Relaxed structures: Pm-3m YZn(111) on P-3m1 SnS2(0001)

4 cells of YZn(111) on 7 of SnS2(0001), with [01-1] along [5-4-10]; the film is strained by −3.5% and −3.5% in the plane and +2.9% along its normal. The learned potential PET-MAD placed the film on the substrate, for up to three pairs of terminations. DFT then relaxed up to 6 Å on each side of the interface, with the rest of the substrate held and the rest of the film rigid, and the same atoms of each slab alone.

The interface (56 S, 28 Sn, 24 Y and 24 Zn atoms), relaxed in r2SCAN+rVV10:
132
Lattice="-1.832 9.5192 0 -7.3279 -6.3461 0 0 0 48" pbc="T T F"
S -7.326 -2.113 6.839
S -3.662 -2.113 6.839
S -5.494 1.06 6.839
S -1.83 1.06 6.839
S -7.326 4.234 6.839
S -3.662 4.234 6.839
S -1.83 7.407 6.839
Sn -7.326 -6.343 8.303
Sn -5.494 -3.17 8.303
Sn -7.326 0.003 8.303
Sn -3.662 0.003 8.303
Sn -5.494 3.176 8.303
Sn -1.83 3.176 8.303
Sn -3.662 6.349 8.303
S -7.328 -4.228 9.767
S -5.496 -1.055 9.767
S -1.832 -1.055 9.767
S -7.328 2.118 9.767
S -3.664 2.118 9.767
S -5.496 5.292 9.767
S -1.832 5.292 9.767
S -7.328 -2.115 12.764
S -3.664 -2.115 12.764
S -5.496 1.058 12.764
S -1.832 1.058 12.764
S -7.328 4.231 12.764
S -3.664 4.231 12.764
S -1.832 7.404 12.764
Sn -5.496 -3.173 14.227
Sn -7.328 0 14.227
Sn -3.664 0 14.227
Sn 0 0 14.227
Sn -5.496 3.173 14.227
Sn -1.832 3.173 14.227
Sn -3.664 6.346 14.227
S -7.328 -4.231 15.691
S -5.496 -1.058 15.691
S -1.832 -1.058 15.691
S -7.328 2.115 15.691
S -3.664 2.115 15.691
S -5.496 5.289 15.691
S -1.832 5.289 15.691
S -7.328 -2.115 18.692
S -3.664 -2.115 18.692
S -5.496 1.058 18.692
S -1.832 1.058 18.692
S -7.328 4.231 18.692
S -3.664 4.231 18.692
S -1.832 7.404 18.692
Sn -5.496 -3.173 20.156
Sn -7.328 0 20.156
Sn -3.664 0 20.156
Sn 0 0 20.156
Sn -5.496 3.173 20.156
Sn -1.832 3.173 20.156
Sn -3.664 6.346 20.156
S -7.328 -4.231 21.619
S -5.496 -1.058 21.619
S -1.832 -1.058 21.619
S -7.328 2.115 21.619
S -3.664 2.115 21.619
S -5.496 5.289 21.619
S -1.832 5.289 21.619
S -1.854 7.43 24.341
S -7.315 -2.066 24.637
S -3.663 -2.159 24.66
S -7.402 4.267 24.671
S -1.907 1.02 24.898
S -5.516 1.154 24.869
S -3.608 4.213 24.87
Sn -7.533 0.055 26.012
Sn -3.545 6.501 26.035
Sn -9.112 2.999 26.063
Sn -5.526 -3.144 26.247
Sn -3.758 -0.124 26.223
Sn -1.696 3.199 26.221
Sn -5.588 3.321 26.216
S -3.692 2.12 28.61
S -6.184 -4.982 29.061
S -3.614 -2.797 29.058
S -6.846 -1.622 29.084
Y -1.833 7.366 29.075
Y -4.505 -0.282 29.374
Y -1.208 2.627 29.384
Y -5.386 4.038 29.372
S -1.71 -0.15 29.494
S -6.62 1.577 29.507
S -2.758 4.941 29.522
Y -5.537 -3.137 31.027
Zn -8.298 3.72 31.242
Zn -4.587 6.857 31.236
Zn -7.393 -1.013 31.274
Zn -3.707 2.116 31.285
Y -1.805 -0.079 32.127
Y -6.558 1.598 32.139
Y -2.761 4.841 32.155
Zn -4.652 -0.566 32.541
Zn -0.877 2.66 32.528
Zn -5.601 4.311 32.529
Zn -1.88 7.381 33.246
Y -7.215 -1.222 34.092
Y -3.712 2.107 34.103
Y -8.227 3.908 34.08
Y -4.847 6.838 34.072
Zn -1.834 -0.044 35.171
Zn -6.529 1.581 35.168
Zn -2.773 4.833 35.164
Zn -5.543 -3.186 35.36
Y -4.626 -0.526 36.183
Y -0.962 2.647 36.183
Y -5.542 4.233 36.183
Y -1.878 7.406 36.183
Zn -7.374 -1.053 37.242
Zn -3.71 2.12 37.242
Zn -8.29 3.707 37.242
Zn -4.626 6.88 37.242
Y -5.541 -3.172 38.275
Y -1.877 0.001 38.275
Y -6.457 1.588 38.275
Y -2.793 4.761 38.275
Zn -4.627 -0.528 39.436
Zn -0.963 2.645 39.436
Zn -5.543 4.232 39.436
Zn -1.879 7.405 39.436
Y -7.374 -1.056 40.469
Y -3.71 2.117 40.469
Y -8.29 3.704 40.469
Y -4.626 6.877 40.469
Zn -5.542 -3.171 41.06
Zn -1.878 0.002 41.06
Zn -6.458 1.588 41.06
Zn -2.794 4.761 41.06

The strained slab of Pm-3m YZn(111) alone (24 Y and 24 Zn atoms), relaxed in r2SCAN+rVV10:
48
Lattice="-1.832 9.5192 0 -7.3279 -6.3461 0 0 0 25.6" pbc="T T F"
Y -4.639 -0.466 7.246
Y -0.976 2.703 7.246
Y -5.557 4.29 7.246
Y -1.89 7.467 7.246
Zn -7.387 -0.996 8.283
Zn -3.722 2.18 8.29
Zn -8.302 3.766 8.291
Zn -4.639 6.937 8.281
Y -5.552 -3.106 9.361
Y -1.892 0.06 9.362
Y -6.471 1.647 9.362
Y -2.805 4.827 9.361
Zn -0.977 2.697 10.349
Zn -4.641 -0.472 10.361
Zn -5.558 4.283 10.351
Zn -1.892 7.461 10.36
Y -7.386 -0.996 11.485
Y -3.72 2.182 11.485
Y -8.301 3.769 11.485
Y -4.638 6.937 11.485
Zn -5.55 -3.1 12.48
Zn -1.887 0.07 12.474
Zn -6.467 1.657 12.473
Zn -2.802 4.833 12.48
Y -4.635 -0.459 13.502
Y -0.971 2.713 13.502
Y -5.551 4.3 13.502
Y -1.887 7.473 13.502
Zn -7.383 -0.986 14.561
Zn -3.719 2.187 14.561
Zn -8.299 3.774 14.561
Zn -4.635 6.947 14.561
Y -5.55 -3.105 15.594
Y -1.886 0.068 15.594
Y -6.466 1.655 15.594
Y -2.802 4.828 15.594
Zn -4.636 -0.461 16.755
Zn -0.972 2.712 16.755
Zn -5.552 4.299 16.755
Zn -1.888 7.472 16.755
Y -7.382 -0.989 17.788
Y -3.718 2.184 17.788
Y -8.298 3.771 17.788
Y -4.634 6.944 17.788
Zn -5.551 -3.105 18.38
Zn -1.887 0.068 18.38
Zn -6.466 1.655 18.38
Zn -2.802 4.828 18.38
